Relaxed structures from a DFT study of C on O's site in HfZrO4 (P21)

They can include metastable forms and reference structures, such as a clean host or a free molecule. Learned potentials proposed many of the starting structures, and made any amorphous part.

A periodic cell (CHf16O63Zr16, charge +1, net moment 1 μB), relaxed in HSE06:
96
Lattice="-0.0046 0 10.5321 10.0993 0 5.2652 -0.0023 10.1551 5.266" pbc="T T T"
O 2.168 0.694 1.917
Zr 1.16 2.478 2.449
Zr 3.865 0.007 2.799
O 2.857 3.231 3.343
C 0.265 0.828 3.849
O 5.251 1.279 3.847
O 0.181 6.279 3.842
O 0.166 3.657 4.06
O 7.895 0.765 4.538
O 2.959 0.673 4.617
O 2.867 5.784 4.564
Hf 3.862 2.541 5.093
Hf 6.18 0.038 5.401
Hf 1.159 5.009 5.4
Hf 1.312 0.054 5.654
O 2.22 8.344 5.922
O 2.17 3.228 5.981
O 7.226 3.293 5.979
O 9.885 1.251 6.402
O 4.823 1.294 6.487
O 4.86 6.358 6.482
O 4.848 3.833 6.676
O 7.117 0.785 7.146
O 2.156 5.772 7.164
O 7.229 5.813 7.185
O 2.213 0.778 7.309
Zr 1.266 7.586 7.622
Zr 6.191 2.579 7.732
Zr 6.213 7.625 7.745
Zr 1.158 2.607 7.773
Zr 3.917 0.004 8.092
Zr 8.883 5.036 8.065
Zr 3.86 5.085 8.082
O 2.863 3.29 8.639
O 7.888 3.26 8.621
O 2.875 8.316 8.6
O 7.922 8.342 8.609
O 0.186 1.306 9.131
O 5.234 1.286 9.139
O 5.223 6.348 9.124
O 0.166 6.588 9.123
O 0.262 9.563 9.185
O 5.217 3.822 9.326
O 0.18 3.911 9.32
O 5.242 8.879 9.314
O 7.884 0.701 9.767
O 2.847 5.822 9.825
O 7.892 5.827 9.821
O 2.893 0.725 9.857
Hf 8.924 7.604 10.339
Hf 8.869 2.434 10.364
Hf 3.865 2.538 10.38
Hf 3.873 7.615 10.361
Hf 1.185 0.004 10.67
Hf 6.21 0.02 10.712
Hf 1.196 5.082 10.739
Hf 6.227 5.064 10.698
O 7.237 3.253 11.229
O 2.171 3.268 11.255
O 2.184 8.325 11.253
O 7.324 8.461 11.305
O 9.925 6.331 11.707
O 4.881 6.36 11.738
O 4.858 1.284 11.762
O 9.909 1.285 11.82
O 9.958 8.846 11.891
O 4.887 8.895 11.928
O 4.877 3.815 11.952
O 9.912 3.836 11.963
O 7.24 0.733 12.428
O 7.235 5.812 12.447
O 2.181 5.79 12.465
Zr 6.248 2.554 13.006
Zr 1.182 7.589 13.012
Zr 6.235 7.611 12.987
Zr 8.755 10.089 13.101
Zr 8.912 0.018 13.342
Zr 3.863 5.059 13.341
Zr 8.94 5.148 13.314
O 7.932 3.303 13.864
O 2.894 8.326 13.855
O 7.99 8.271 13.89
O 5.241 6.343 14.38
O 5.227 3.811 14.592
O 0.194 8.876 14.558
O 5.271 8.886 14.571
O 7.922 5.805 15.12
Hf 8.904 2.58 15.613
Hf 3.893 7.603 15.605
Hf 8.837 7.566 15.7
Hf 6.204 5.074 15.971
O 7.195 8.35 16.512
O 9.906 6.324 17.021
O 9.9 3.788 17.211
O 4.854 8.897 17.206
O 9.922 8.875 17.176

A periodic cell (CHf16O63Zr16), relaxed in HSE06:
96
Lattice="-0.0046 0 10.5321 10.0993 0 5.2652 -0.0023 10.1551 5.266" pbc="T T T"
O 2.131 0.668 1.939
Zr 1.016 2.395 2.575
Zr 3.828 0.003 2.827
O 2.811 3.23 3.369
O 0.175 6.383 3.847
O 5.205 1.26 3.868
O 0.19 3.891 4.089
O 2.797 0.743 4.546
O 7.873 0.761 4.517
O 2.856 5.816 4.562
Hf 3.822 2.538 5.103
Hf 1.1 0.013 5.439
Hf 6.196 0.026 5.436
Hf 1.185 5.112 5.458
O 2.174 3.293 6.002
O 7.23 3.291 5.992
O 2.231 8.336 5.965
O 9.922 1.216 6.377
O 4.828 1.282 6.5
O 4.865 6.371 6.466
O 4.861 3.829 6.699
O 2.176 0.714 7.196
O 7.199 0.794 7.186
O 2.178 5.791 7.209
O 7.216 5.821 7.188
Zr 6.243 7.613 7.742
Zr 1.18 2.542 7.762
Zr 6.234 2.59 7.758
Zr 1.204 7.599 7.754
Zr 3.881 0.021 8.06
Zr 3.86 5.079 8.082
Zr 8.911 5.101 8.065
O 2.879 3.243 8.634
O 2.922 8.303 8.587
O 7.917 8.357 8.608
O 7.845 3.369 8.693
O 0.19 1.269 9.127
O 0.174 6.314 9.121
O 5.223 6.347 9.109
C 9.855 1.193 9.187
O 5.345 1.253 9.182
O 0.229 8.799 9.281
O 5.24 8.886 9.338
O 0.167 3.799 9.351
O 5.19 3.817 9.352
O 2.911 0.736 9.827
O 8.529 0.707 9.751
O 2.844 5.795 9.842
O 7.893 5.856 9.834
Hf 8.937 7.622 10.338
Hf 3.84 2.557 10.408
Hf 8.972 2.704 10.439
Hf 3.857 7.604 10.37
Hf 1.175 5.037 10.737
Hf 6.223 5.068 10.697
O 2.177 8.334 11.224
O 2.163 3.257 11.279
O 7.182 3.278 11.266
O 7.325 8.47 11.302
O 4.865 6.344 11.722
O 9.905 6.352 11.745
O 4.819 1.262 11.785
O 9.909 1.33 11.834
O 9.995 8.825 11.863
O 4.877 8.889 11.943
O 4.848 3.801 11.973
O 9.93 3.855 11.986
O 7.243 0.754 12.356
O 7.218 5.809 12.444
O 2.163 5.809 12.467
Zr 6.215 2.546 13.015
Zr 1.185 7.636 12.977
Zr 6.204 7.59 12.997
Zr 8.861 10.018 13.086
Zr 8.924 0.035 13.329
Zr 3.808 5.023 13.337
Zr 8.9 5.103 13.355
O 7.904 3.272 13.883
O 7.896 8.286 13.88
O 2.872 8.356 13.861
O 5.206 6.32 14.361
O 0.186 8.907 14.548
O 5.199 3.792 14.612
O 5.235 8.872 14.585
O 7.889 5.814 15.1
Hf 8.906 2.544 15.635
Hf 3.865 7.594 15.602
Hf 8.937 7.622 15.608
Hf 1.217 10.135 15.927
Hf 6.208 5.076 15.966
Hf 6.146 10.117 16.035
O 7.245 8.386 16.502
O 9.902 6.339 17.005
O 4.894 8.925 17.197
O 9.898 8.899 17.193
O 9.868 3.764 17.255

A periodic cell (CHf16O63Zr16, charge -1, net moment 1 μB), relaxed in HSE06:
96
Lattice="-0.0046 0 10.5321 10.0993 0 5.2652 -0.0023 10.1551 5.266" pbc="T T T"
O 2.211 0.712 1.889
Zr 1.18 2.559 2.447
Zr 3.863 0.008 2.812
O 2.907 3.243 3.338
C 0.265 1.27 3.883
O 5.256 1.276 3.851
O 0.18 6.348 3.855
O 0.178 3.808 4.051
O 2.958 0.656 4.609
O 7.915 0.737 4.555
O 2.861 5.803 4.56
Hf 3.869 2.526 5.091
Hf 6.225 0.011 5.433
Hf 1.17 5.071 5.433
Hf 1.174 0.031 5.471
O 2.192 3.273 5.97
O 7.237 3.278 5.968
O 2.183 8.333 5.963
O 9.924 1.279 6.427
O 4.864 1.277 6.478
O 4.862 6.348 6.466
O 4.874 3.814 6.682
O 2.174 0.743 7.202
O 7.219 0.751 7.171
O 2.164 5.794 7.188
O 7.222 5.803 7.187
Zr 6.233 2.548 7.736
Zr 1.171 2.559 7.744
Zr 1.178 7.637 7.733
Zr 6.234 7.623 7.732
Zr 3.866 0.008 8.057
Zr 8.916 0.044 8.057
Zr 3.859 5.082 8.058
Zr 8.909 5.083 8.069
O 2.881 3.261 8.59
O 7.888 3.309 8.621
O 2.888 8.32 8.595
O 7.931 8.329 8.605
O 0.192 1.281 9.132
O 5.21 1.275 9.104
O 5.227 6.345 9.106
O 0.175 6.36 9.112
O 0.185 3.827 9.315
O 5.221 3.815 9.329
O 0.2 8.896 9.314
O 5.256 8.882 9.32
O 2.865 0.728 9.813
O 7.823 0.758 9.808
O 2.858 5.816 9.819
O 7.903 5.832 9.83
Hf 3.868 2.537 10.357
Hf 8.924 2.48 10.35
Hf 3.872 7.618 10.356
Hf 8.924 7.628 10.363
Hf 1.182 0.004 10.698
Hf 1.176 5.088 10.698
Hf 6.232 5.065 10.698
O 2.195 3.294 11.181
O 7.223 3.269 11.245
O 2.192 8.306 11.247
O 7.245 8.363 11.243
O 4.861 1.28 11.737
O 4.863 6.349 11.729
O 9.906 6.357 11.739
O 9.869 1.281 11.832
O 4.866 3.813 11.949
O 9.929 3.824 11.946
O 4.875 8.892 11.945
O 9.926 8.899 11.938
O 7.206 0.704 12.463
O 2.16 5.774 12.466
O 7.218 5.798 12.457
Zr 6.238 2.545 12.991
Zr 1.179 7.618 12.99
Zr 6.238 7.623 12.999
Zr 8.914 0.017 13.342
Zr 3.863 5.069 13.332
Zr 8.915 5.089 13.323
O 7.931 3.261 13.868
O 2.872 8.333 13.87
O 7.918 8.328 13.883
O 5.226 6.35 14.377
O 5.241 3.813 14.592
O 0.185 8.893 14.581
O 5.226 8.889 14.588
O 7.911 5.811 15.09
Hf 8.923 2.552 15.629
Hf 3.864 7.611 15.626
Hf 8.923 7.632 15.62
Hf 6.226 5.078 15.965
Hf 6.2 10.152 15.975
O 7.233 8.351 16.505
O 9.909 6.363 17.004
O 9.889 3.83 17.189
O 4.854 8.88 17.214
O 9.916 8.897 17.207

A periodic cell (CHf16O63Zr16, charge -2), relaxed in HSE06:
96
Lattice="-0.0046 0 10.5321 10.0993 0 5.2652 -0.0023 10.1551 5.266" pbc="T T T"
O 2.241 0.708 1.872
Zr 1.124 2.511 2.525
Zr 3.87 0.011 2.81
O 2.893 3.249 3.349
C 0.202 1.259 3.883
O 5.256 1.278 3.852
O 0.183 6.403 3.853
O 0.168 3.916 4.051
O 2.941 0.671 4.585
O 7.922 0.731 4.553
O 2.867 5.813 4.561
Hf 3.864 2.523 5.087
Hf 1.122 0.045 5.387
Hf 6.239 0.017 5.446
Hf 1.178 5.094 5.438
O 2.204 3.298 5.971
O 7.233 3.273 5.964
O 2.187 8.324 5.959
O 9.938 1.273 6.421
O 4.861 1.273 6.473
O 4.857 6.346 6.467
O 4.884 3.808 6.693
O 2.167 0.746 7.169
O 7.233 0.766 7.165
O 2.173 5.799 7.199
O 7.221 5.818 7.181
Zr 1.174 2.545 7.732
Zr 6.257 2.532 7.747
Zr 1.178 7.62 7.743
Zr 6.234 7.63 7.734
Zr 3.851 0.018 8.04
Zr 8.976 0.038 8.106
Zr 3.866 5.075 8.064
Zr 8.922 5.111 8.075
O 2.875 3.26 8.591
O 7.877 3.353 8.63
O 2.889 8.32 8.594
O 7.934 8.332 8.603
O 0.195 1.283 9.13
O 5.194 1.276 9.094
O 0.172 6.312 9.106
O 5.226 6.345 9.1
O 0.185 3.806 9.324
O 5.21 3.816 9.343
O 0.194 8.793 9.331
O 5.259 8.883 9.324
O 2.856 0.733 9.797
O 7.794 0.78 9.801
O 2.857 5.811 9.823
O 7.904 5.857 9.833
Hf 8.994 2.495 10.303
Hf 3.853 2.54 10.364
Hf 3.873 7.617 10.357
Hf 8.937 7.648 10.363
Hf 1.188 0.007 10.707
Hf 6.207 0.002 10.696
Hf 1.181 5.062 10.709
Hf 6.248 5.053 10.701
O 2.196 3.298 11.195
O 2.198 8.307 11.239
O 7.248 8.366 11.249
O 7.223 3.279 11.257
O 4.866 1.281 11.728
O 4.869 6.345 11.726
O 9.905 6.357 11.738
O 9.852 1.283 11.834
O 9.948 3.825 11.947
O 4.875 8.892 11.944
O 9.944 8.889 11.938
O 4.859 3.811 11.956
O 7.191 0.69 12.47
O 2.164 5.787 12.47
O 7.22 5.794 12.465
Zr 6.248 2.542 12.978
Zr 1.183 7.644 12.97
Zr 6.24 7.622 12.999
Zr 8.92 0.026 13.332
Zr 3.855 5.062 13.331
Zr 8.916 5.065 13.322
O 7.937 3.243 13.87
O 2.872 8.342 13.868
O 7.91 8.297 13.898
O 5.227 6.348 14.377
O 5.237 3.811 14.595
O 0.188 8.918 14.572
O 5.225 8.891 14.582
O 7.91 5.777 15.097
Hf 8.93 2.543 15.643
Hf 3.868 7.618 15.623
Hf 8.907 7.595 15.623
Hf 6.219 5.068 15.972
O 7.225 8.347 16.502
O 9.916 6.355 17.008
O 9.877 3.822 17.204
O 4.85 8.878 17.212
O 9.903 8.897 17.192

A periodic cell (CHf16O63Zr16, charge +6), relaxed in DD-RSH-CAM:
96
Lattice="-0.0046 0 10.5321 10.0993 0 5.2652 -0.0023 10.1551 5.266" pbc="T T T"
Zr 1.426 2.546 2.209
O 2.887 3.413 3.347
O 4.869 1.248 3.642
O 0.096 5.962 3.825
O 0.434 3.037 4.241
O 1.959 1.357 4.341
C 1.202 2.232 5.041
Hf 4 2.57 4.978
Hf 1.156 5.09 5.44
O 0.345 1.501 5.827
O 2.048 3.052 5.818
O 7.433 3.583 6.142
O 4.924 1.252 6.274
O 2.465 8.527 6.296
O 10.045 1.201 6.364
O 4.889 6.308 6.442
O 4.851 3.771 6.594
O 7.381 1.041 6.866
O 2.289 0.692 7.017
O 2.238 5.834 7.048
O 7.318 6.054 6.976
Zr 6.25 2.563 7.664
Zr 1.224 7.568 7.831
Zr 6.249 7.577 7.791
Zr 3.889 9.978 7.763
Zr 1.217 2.421 7.887
Zr 8.757 5.024 7.868
Zr 3.864 5.066 8.013
O 2.843 3.332 8.529
O 7.889 3.394 8.781
O 0.028 1.099 8.931
O 5.233 1.237 8.929
O 7.692 8.516 8.905
O 2.597 8.815 9.006
O 0.107 6.326 9.082
O 5.149 6.341 9.065
O 5.227 3.802 9.291
O 5.142 8.867 9.287
O 0.157 3.702 9.417
O 0.005 8.942 9.359
O 7.984 0.845 9.495
O 2.728 0.91 9.636
O 2.717 6.024 9.626
O 7.721 5.978 9.608
Hf 3.963 2.469 10.313
Hf 3.905 7.565 10.363
Hf 8.611 2.461 10.519
Hf 8.8 7.475 10.479
Hf 6.203 5.094 10.642
Hf 6.217 10.125 10.606
Hf 1.157 5.1 10.655
Hf 1.38 9.713 10.702
O 2.343 3.406 11.174
O 7.307 3.593 11.444
O 5.158 1.185 11.535
O 2.357 8.197 11.51
O 7.526 8.738 11.544
O 4.895 6.312 11.69
O 9.998 6.333 11.712
O 4.911 3.733 11.95
O 4.962 8.849 11.946
O 9.989 3.765 12.04
O 10.088 8.808 12.033
O 7.768 1.165 12.059
O 0.012 8.96 12.058
O 2.405 0.876 12.207
O 7.416 6.138 12.22
O 2.197 5.783 12.382
Zr 6.302 2.503 13.004
Zr 6.188 7.567 13.05
Zr 8.663 9.909 13.017
Zr 3.854 5.046 13.226
Zr 1.204 7.443 13.159
Zr 8.879 5.048 13.277
Zr 3.825 10.106 13.298
O 7.839 3.448 13.988
O 2.671 8.517 14.112
O 7.612 8.564 14.137
O 5.143 6.316 14.321
O 5.311 3.768 14.566
O 5.128 8.858 14.62
O 7.569 0.996 14.747
O 0.068 8.643 14.708
O 7.768 6.03 14.915
O 2.708 5.951 14.984
Hf 8.833 2.473 15.627
Hf 3.842 7.561 15.64
Hf 8.867 7.604 15.663
Hf 6.393 10.048 15.742
Hf 6.237 5.115 15.885
Hf 1.233 10.015 15.873
O 7.54 8.692 16.822
O 9.924 6.386 16.967
O 5.053 8.813 17.171
O 10.044 3.809 17.312
Zr 8.753 9.949 18.556

A periodic cell (CHf16O63Zr16, charge +5, net moment 1 μB), relaxed in DD-RSH-CAM:
96
Lattice="-0.0046 0 10.5321 10.0993 0 5.2652 -0.0023 10.1551 5.266" pbc="T T T"
O 2.113 0.651 2.201
Zr 1.167 2.757 2.303
C 1.58 0.696 3.433
O 2.828 3.29 3.358
O 5.113 1.233 3.846
O 0.137 6.206 3.856
O 0.131 3.584 4.015
O 2.517 0.754 4.395
O 7.828 0.818 4.522
O 2.812 5.847 4.502
Hf 3.856 2.577 5.102
Hf 6.18 0.031 5.441
Hf 1.177 4.965 5.378
O 2.177 3.233 5.988
O 7.237 3.332 6.019
O 2.306 8.422 6.025
O 4.77 1.241 6.428
O 9.958 1.278 6.515
O 4.911 6.307 6.479
O 4.838 3.787 6.648
O 7.149 0.839 7.128
O 2.204 5.757 7.096
O 2.223 0.727 7.25
Zr 1.321 7.48 7.643
Zr 6.193 2.565 7.73
Zr 1.153 2.556 7.753
Zr 6.278 7.574 7.767
Zr 4.066 10.001 7.984
Zr 3.865 5.038 8.061
Zr 8.862 5.036 8.061
O 2.843 3.265 8.619
O 7.807 3.368 8.666
O 2.85 8.385 8.653
O 7.854 8.415 8.742
O 0.541 10.095 9.032
O 0.129 1.245 9.104
O 5.228 1.258 9.112
O 5.208 6.327 9.095
O 0.112 6.562 9.151
O 5.193 3.808 9.306
O 0.171 3.871 9.272
O 5.231 8.868 9.34
O 8.017 0.777 9.67
O 2.812 5.872 9.736
O 7.802 5.905 9.712
O 2.827 0.729 9.917
Hf 3.878 2.509 10.342
Hf 8.786 2.538 10.438
Hf 3.87 7.57 10.355
Hf 8.901 7.559 10.413
Hf 1.169 5.131 10.626
Hf 6.31 0.015 10.662
Hf 6.191 5.073 10.674
Hf 1.173 9.98 11.117
O 2.19 3.304 11.204
O 7.211 3.337 11.278
O 2.215 8.266 11.332
O 7.461 8.619 11.493
O 4.867 1.214 11.727
O 9.924 1.253 11.692
O 4.882 6.341 11.73
O 9.967 6.284 11.697
O 4.861 3.78 11.942
O 9.896 3.783 11.925
O 10.026 8.801 12.008
O 4.929 8.862 11.967
O 7.3 5.923 12.335
O 7.273 0.83 12.373
O 2.182 5.716 12.424
Zr 6.208 2.536 13.016
Zr 6.229 7.574 13.021
Zr 1.225 7.459 13.109
Zr 8.647 9.926 13.076
Zr 3.863 5.045 13.307
Zr 8.925 5.098 13.262
Zr 3.912 10.106 13.389
O 7.891 3.296 13.859
O 2.877 8.345 13.912
O 7.98 8.3 14.053
O 5.223 6.314 14.362
O 5.196 3.778 14.584
O 5.27 8.867 14.613
O 0.158 8.806 14.667
O 7.822 5.704 14.973
Hf 8.879 2.565 15.59
Hf 3.892 7.567 15.616
Hf 6.156 5.01 15.934
Hf 8.65 7.274 15.853
Hf 1.118 10.083 15.924
O 7.301 8.503 16.627
O 9.993 6.317 17.036
O 9.855 3.859 17.129
O 4.97 8.829 17.216
O 9.943 8.809 17.335
O 7.437 6.038 17.468
Zr 8.823 10.136 18.638

A periodic cell (CHf16O63Zr16, charge +4), relaxed in DD-RSH-CAM:
96
Lattice="-0.0046 0 10.5321 10.0993 0 5.2652 -0.0023 10.1551 5.266" pbc="T T T"
O 2.102 0.61 2.142
Zr 1.16 2.732 2.362
C 1.448 0.796 3.397
O 2.835 3.306 3.368
O 5.104 1.237 3.846
O 0.143 6.247 3.868
O 0.115 3.653 4.039
O 2.516 0.739 4.365
O 7.823 0.812 4.516
O 2.823 5.843 4.534
Hf 3.831 2.564 5.095
Hf 6.181 0.03 5.443
Hf 1.172 4.998 5.404
O 2.171 3.254 5.99
O 7.223 3.322 6.018
O 2.269 8.4 6.004
O 4.776 1.248 6.431
O 9.919 1.266 6.49
O 4.9 6.322 6.489
O 4.833 3.796 6.662
O 7.149 0.829 7.14
O 2.177 5.778 7.142
O 2.225 0.73 7.218
Zr 1.15 2.554 7.745
Zr 6.187 2.567 7.736
Zr 1.289 7.538 7.664
Zr 6.245 7.601 7.765
Zr 4.003 10.03 8.001
Zr 3.851 5.048 8.069
Zr 8.871 5.051 8.074
O 2.837 3.262 8.613
O 2.903 8.312 8.627
O 7.806 3.368 8.66
O 7.856 8.413 8.723
O 0.572 9.906 8.99
O 0.126 1.258 9.091
O 5.225 1.261 9.115
O 5.216 6.327 9.102
O 0.114 6.563 9.168
O 5.183 3.812 9.322
O 0.165 3.874 9.289
O 5.227 8.876 9.345
O 8.021 0.782 9.677
O 7.816 5.894 9.742
O 2.832 5.833 9.783
O 2.826 0.727 9.892
Hf 3.863 2.516 10.351
Hf 8.794 2.55 10.43
Hf 3.88 7.565 10.362
Hf 8.912 7.58 10.397
Hf 6.292 0.032 10.669
Hf 1.175 5.105 10.658
Hf 6.195 5.07 10.684
Hf 1.179 9.975 11.05
O 2.185 3.288 11.208
O 7.208 3.325 11.275
O 2.214 8.265 11.32
O 7.436 8.596 11.477
O 4.858 1.231 11.73
O 9.938 1.256 11.664
O 4.889 6.345 11.741
O 9.948 6.298 11.714
O 9.893 3.788 11.94
O 4.865 3.79 11.96
O 9.989 8.8 11.959
O 4.918 8.866 11.969
O 7.27 0.825 12.376
O 2.177 5.732 12.449
O 7.282 5.902 12.365
Zr 6.209 2.536 13.024
Zr 6.228 7.58 13.021
Zr 1.214 7.49 13.1
Zr 8.666 9.934 13.096
Zr 3.859 5.054 13.323
Zr 8.926 5.106 13.278
Zr 3.905 10.116 13.381
O 7.888 3.297 13.863
O 2.882 8.343 13.903
O 7.985 8.291 14.046
O 5.224 6.319 14.376
O 5.19 3.779 14.601
O 0.162 8.84 14.64
O 5.269 8.872 14.613
O 7.827 5.699 14.997
Hf 8.879 2.563 15.604
Hf 3.882 7.58 15.624
Hf 6.151 5.015 15.949
Hf 8.65 7.282 15.865
Hf 1.119 10.113 15.942
O 7.271 8.499 16.615
O 9.834 3.848 17.148
O 9.985 6.31 17.052
O 4.938 8.854 17.212
O 9.927 8.808 17.293
O 7.426 6.049 17.491
Zr 8.837 10.14 18.625

A periodic cell (CHf16O63Zr16, charge +3, net moment 1 μB), relaxed in DD-RSH-CAM:
96
Lattice="-0.0046 0 10.5321 10.0993 0 5.2652 -0.0023 10.1551 5.266" pbc="T T T"
O 2.156 0.715 2.277
Zr 1.188 2.785 2.364
O 2.869 3.323 3.379
C 1.646 0.915 3.542
O 5.175 1.257 3.854
O 0.13 6.27 3.851
O 0.154 3.684 4.049
O 2.684 0.807 4.449
O 2.796 5.875 4.519
O 7.877 0.753 4.556
Hf 3.903 2.618 5.128
Hf 1.172 5.045 5.434
Hf 6.213 0.005 5.461
O 2.218 3.312 6.005
O 7.236 3.28 5.994
O 2.273 8.467 6.063
O 4.826 1.275 6.446
O 9.98 1.3 6.544
O 4.885 6.34 6.454
O 4.868 3.816 6.668
O 7.252 5.827 7.14
O 2.198 5.85 7.142
O 2.203 0.711 7.194
O 7.187 0.75 7.185
Zr 1.184 2.516 7.723
Zr 6.215 2.559 7.731
Zr 1.22 7.595 7.745
Zr 6.281 7.554 7.741
Zr 3.848 5.066 8.049
Zr 4.073 10.037 8.012
Zr 8.864 5.06 8.062
O 2.857 3.262 8.612
O 7.872 3.297 8.649
O 2.86 8.406 8.663
O 7.9 8.356 8.65
O 0.138 1.236 9.089
O 5.235 1.264 9.122
O 5.198 6.345 9.101
O 0.16 6.35 9.091
O 0.166 3.797 9.308
O 5.212 3.813 9.317
O 5.238 8.883 9.333
O 0.067 8.908 9.393
O 8.067 0.775 9.742
O 2.82 5.849 9.775
O 7.844 5.838 9.791
O 2.816 0.754 9.913
Hf 3.881 2.527 10.348
Hf 8.825 2.592 10.444
Hf 3.861 7.583 10.354
Hf 8.885 7.564 10.395
Hf 1.138 5.113 10.635
Hf 6.186 5.079 10.695
Hf 1.129 9.965 10.866
O 2.197 3.3 11.224
O 7.214 3.321 11.282
O 2.2 8.277 11.308
O 7.286 8.43 11.31
O 9.966 1.269 11.619
O 4.876 1.228 11.731
O 4.841 6.338 11.728
O 9.93 6.331 11.727
O 9.908 3.794 11.948
O 4.859 3.788 11.953
O 4.858 8.887 11.963
O 9.965 8.858 11.99
O 7.268 0.79 12.401
O 2.132 5.724 12.45
O 7.227 5.844 12.415
Zr 6.209 2.546 13.022
Zr 6.172 7.588 12.996
Zr 1.193 7.522 13.076
Zr 8.768 9.988 13.243
Zr 3.847 5.075 13.321
Zr 8.893 5.074 13.311
Zr 3.862 10.138 13.368
O 7.885 3.286 13.893
O 7.836 8.339 13.9
O 2.841 8.368 13.919
O 5.193 6.338 14.367
O 5.225 3.815 14.592
O 5.215 8.886 14.624
O 0.156 8.842 14.676
O 7.885 5.827 15.055
Hf 8.901 2.534 15.617
Hf 3.856 7.596 15.633
Hf 8.895 7.567 15.649
Hf 6.228 5.07 15.944
Hf 1.115 10.109 15.946
Hf 6.293 10.149 15.937
O 7.309 8.418 16.543
O 9.925 6.37 16.987
O 9.852 3.874 17.155
O 4.983 8.856 17.217
O 9.956 8.859 17.341
Zr 8.863 10.127 18.623

A periodic cell (CHf16O63Zr16, charge +2), relaxed in DD-RSH-CAM:
96
Lattice="-0.0046 0 10.5321 10.0993 0 5.2652 -0.0023 10.1551 5.266" pbc="T T T"
O 1.827 0.496 2.388
Zr 1.112 2.597 2.455
C 0.771 0.495 3.431
O 2.834 3.213 3.36
O 0.152 6.266 3.828
O 5.284 1.274 3.853
O 0.156 3.628 4.072
O 2.83 5.824 4.545
O 3.08 0.624 4.69
Hf 3.874 2.521 5.123
Hf 6.212 0.036 5.432
Hf 1.164 5.018 5.414
O 2.2 3.266 5.994
O 7.242 3.321 5.992
O 2.24 8.417 5.974
O 9.943 1.294 6.328
O 4.877 1.305 6.517
O 4.87 6.362 6.464
O 4.865 3.833 6.694
O 7.201 0.83 7.122
O 2.173 5.799 7.152
O 7.244 5.856 7.153
O 2.237 0.769 7.284
Zr 1.253 7.603 7.635
Zr 1.168 2.571 7.734
Zr 6.201 2.575 7.736
Zr 6.215 7.612 7.737
Zr 3.849 5.074 8.077
Zr 8.858 5.058 8.054
Zr 3.927 10.103 8.141
O 7.873 3.302 8.644
O 2.925 8.276 8.601
O 7.899 8.37 8.608
O 2.836 3.288 8.655
O 0.131 1.266 9.011
O 5.211 6.346 9.11
O 0.158 6.529 9.109
O 0.405 9.306 9.083
O 5.231 1.278 9.166
O 5.2 3.823 9.338
O 0.157 3.868 9.328
O 5.238 8.889 9.331
O 7.999 0.744 9.724
O 2.845 5.801 9.83
O 7.859 5.845 9.802
O 2.83 0.752 9.949
Hf 8.896 7.589 10.34
Hf 3.858 2.546 10.386
Hf 8.8 2.518 10.42
Hf 3.875 7.59 10.367
Hf 6.232 0.025 10.706
Hf 1.173 5.077 10.708
Hf 6.196 5.09 10.695
Hf 1.35 10.15 10.848
O 2.163 3.241 11.304
O 7.206 3.318 11.254
O 2.209 8.292 11.273
O 7.31 8.461 11.308
O 10 1.287 11.62
O 9.94 6.337 11.699
O 4.879 6.362 11.744
O 4.806 1.267 11.798
O 9.933 8.847 11.852
O 4.856 3.819 11.963
O 9.898 3.824 11.965
O 4.897 8.905 11.973
O 7.286 0.837 12.35
O 7.251 5.855 12.426
O 2.169 5.772 12.457
Zr 6.207 2.571 13.023
Zr 1.183 7.568 13.002
Zr 6.235 7.608 13.003
Zr 8.798 10.069 13.117
Zr 3.842 5.056 13.348
Zr 8.926 5.139 13.315
Zr 3.907 10.146 13.372
O 7.88 3.345 13.867
O 7.977 8.31 13.907
O 2.86 8.364 13.889
O 5.209 6.342 14.366
O 0.169 8.855 14.541
O 5.19 3.809 14.606
O 5.253 8.885 14.607
O 7.881 0.762 15.024
O 7.886 5.837 15.095
Hf 8.873 2.552 15.578
Hf 3.878 7.604 15.616
Hf 8.838 7.556 15.684
Hf 1.097 10.113 15.867
Hf 6.198 5.069 15.963
O 7.246 8.418 16.534
O 9.918 6.335 16.994
O 9.889 3.826 17.221
O 4.91 8.908 17.226
O 9.941 8.87 17.161
Zr 8.886 10.139 18.534
